Relaxed structures: CdSe/Zn0.1875Cd0.8125Se0.375Te0.625 on CdSe0.875Te0.125(001)

Each layer is strained to the substrate's lattice, and an alloy is one quasirandom cell.

Bulk Zn0.1875Cd0.8125Se0.375Te0.625, strained in its (001) plane (13 Cd, 6 Se, 10 Te and 3 Zn atoms), relaxed in r2SCAN+rVV10:
32
Lattice="8.7215 0 0 0 8.7215 0 0 0 12.869" pbc="T T T"
Zn 4.232 4.386 0.661
Cd 4.33 8.697 0.733
Cd 0.113 4.392 0.852
Cd 0.005 8.685 0.951
Te 6.39 4.381 2.228
Se 6.467 0.003 2.334
Se 2.345 4.363 2.256
Se 2.239 -0.001 2.369
Cd 2.242 2.218 3.827
Cd 2.249 6.504 3.82
Cd 6.48 2.131 3.931
Cd 6.487 6.612 3.925
Te 0.042 6.578 5.538
Te 0.042 2.129 5.565
Te 4.314 2.251 5.707
Te 4.329 6.481 5.679
Cd 0.034 4.367 7.242
Zn 4.336 4.383 7.23
Cd 4.254 8.71 7.343
Cd 0.152 8.693 7.394
Te 6.431 4.367 8.798
Te 6.53 0.009 8.948
Te 2.302 4.453 8.897
Se 2.242 8.593 9.057
Cd 2.299 2.12 10.474
Zn 2.318 6.577 10.495
Cd 6.389 2.245 10.613
Cd 6.407 6.492 10.616
Te 0.132 6.565 11.99
Te 0.024 2.152 12.093
Se 4.207 6.452 12.113
Se 4.297 2.275 12.223

A superlattice of the two layers (44 Cd, 33 Se, 15 Te and 4 Zn atoms), relaxed in r2SCAN:
96
Lattice="8.7215 0 0 0 8.7215 0 0 0 37.4276" pbc="T T T"
Cd 0.017 0.015 0.738
Cd 4.368 4.352 0.828
Cd 8.715 4.354 0.752
Cd 4.346 0.018 0.864
Se 2.147 0.01 2.331
Se 6.575 0.009 2.3
Se 2.159 4.358 2.302
Se 6.564 4.36 2.312
Cd 2.169 2.194 3.834
Cd 6.555 2.18 3.825
Cd 2.168 6.535 3.819
Cd 6.554 6.55 3.814
Se 4.364 2.186 5.321
Se 8.72 2.186 5.348
Se -0.001 6.541 5.339
Se 4.362 6.542 5.311
Cd 0.001 0 6.843
Cd 4.359 0 6.824
Cd 4.36 4.367 6.832
Cd 0 4.366 6.851
Se 2.185 0.001 8.342
Se 6.536 0.001 8.338
Se 6.537 4.364 8.348
Se 2.184 4.364 8.352
Cd 6.544 2.179 9.848
Cd 6.544 6.546 9.849
Cd 2.174 2.178 9.855
Cd 2.174 6.548 9.856
Se 4.362 6.544 11.35
Se 4.362 2.18 11.351
Se 8.716 2.167 11.368
Se 8.717 6.557 11.368
Cd 4.374 0 12.852
Cd 8.704 0 12.907
Cd 4.358 4.363 12.852
Cd 8.717 4.362 12.853
Se 2.179 4.364 14.353
Se 6.536 4.363 14.358
Se 2.202 8.718 14.367
Se 6.515 8.718 14.412
Cd 2.206 2.183 15.855
Cd 6.508 2.205 15.89
Cd 2.205 6.538 15.869
Cd 6.507 6.515 15.901
Se 0.009 2.149 17.328
Se 0.007 6.569 17.345
Se 4.341 2.281 17.428
Se 4.342 6.435 17.444
Cd 4.363 0.004 18.836
Cd 0.067 4.353 18.781
Zn 4.292 4.35 18.786
Cd 8.714 0.006 18.888
Se 2.292 4.35 20.231
Te 6.442 4.338 20.312
Se 2.197 0.005 20.358
Se 6.52 0.019 20.38
Cd 2.217 2.221 21.821
Cd 2.222 6.496 21.796
Cd 6.517 6.613 21.942
Cd 6.515 2.105 22.018
Te 0.073 2.117 23.627
Te 4.319 6.474 23.648
Te 0.055 6.579 23.567
Te 4.293 2.245 23.706
Zn 4.332 4.385 25.219
Cd 0.036 4.372 25.266
Cd 4.252 8.693 25.328
Cd 0.154 8.676 25.438
Te 6.418 4.369 26.796
Te 2.314 4.459 26.904
Te 6.513 0.009 26.957
Se 2.258 8.589 27.069
Cd 2.304 2.123 28.473
Zn 2.32 6.576 28.504
Cd 6.381 2.253 28.618
Cd 6.394 6.49 28.618
Te 0.131 6.55 29.976
Te 0.025 2.161 30.087
Se 4.202 6.453 30.122
Se 4.292 2.276 30.234
Zn 4.224 4.388 31.538
Cd 4.318 8.695 31.615
Cd 0.138 4.392 31.728
Cd 0.006 8.676 31.785
Te 6.394 4.403 33.068
Se 2.353 4.373 33.157
Se 2.216 8.715 33.24
Se 6.48 8.704 33.179
Cd 6.493 2.139 34.721
Cd 2.242 2.204 34.711
Cd 2.242 6.524 34.73
Cd 6.489 6.607 34.793
Te 0.008 2.191 36.404
Te 0.02 6.54 36.436
Te 4.363 2.171 36.522
Te 4.345 6.559 36.559
